Relaxed point defects in Ba3Au8Pt7 (Cmmm)

Each is one defect in a periodic cell, named by the atoms that it adds and removes. Nearby atoms may have rearranged, and its site needn't be the most stable one. Unless it was free, the lattice is the bulk crystal's, which may come from another functional.

One Pt vacancy (Au24Ba9Pt20), relaxed in r2SCAN:
53
Lattice="9.7722 0 0 -4.8861 8.5127 0 0 0 13.4475" pbc="T T T"
Ba 0 0.011 0.017
Au -3.292 5.743 0
Au 3.292 5.743 0
Au 1.588 2.765 0.089
Au 8.184 2.765 0.089
Pt 2.551 1.421 2.241
Pt 7.222 1.421 2.241
Au 2.518 4.22 2.241
Au 7.254 4.22 2.241
Pt 4.886 5.832 2.241
Pt -2.426 7.106 2.241
Pt 2.426 7.106 2.241
Pt 0 8.426 2.241
Au 1.588 2.765 4.393
Au 8.184 2.765 4.393
Ba 0 0.011 4.466
Au 3.26 -0.001 4.493
Au 6.512 -0.001 4.493
Ba 4.886 2.818 4.529
Au -3.292 5.743 4.482
Ba 0 5.685 4.496
Au 3.292 5.743 4.482
Pt 4.886 0.001 6.737
Pt 2.417 1.396 6.72
Pt 7.355 1.396 6.72
Pt 0 2.778 6.65
Au -2.42 4.248 6.716
Au 2.42 4.248 6.716
Pt 4.886 5.714 6.718
Pt -2.44 7.104 6.728
Pt 2.44 7.104 6.728
Au 3.241 0.008 8.965
Au 6.531 0.008 8.965
Au -1.55 2.772 8.965
Au 1.55 2.772 8.965
Ba 4.886 2.804 8.965
Ba 0 5.719 8.965
Au 3.301 5.721 8.965
Au 6.471 5.721 8.965
Ba 4.886 8.493 8.965
Pt 4.886 0.001 11.193
Pt 2.417 1.396 11.21
Pt 7.355 1.396 11.21
Au -2.42 4.248 11.214
Au 2.42 4.248 11.214
Pt 4.886 5.714 11.212
Pt -2.44 7.104 11.202
Pt 2.44 7.104 11.202
Pt 0 2.778 11.28
Au 3.26 -0.001 13.437
Au 6.512 -0.001 13.437
Ba 4.886 2.818 13.401
Ba 0 5.685 13.434
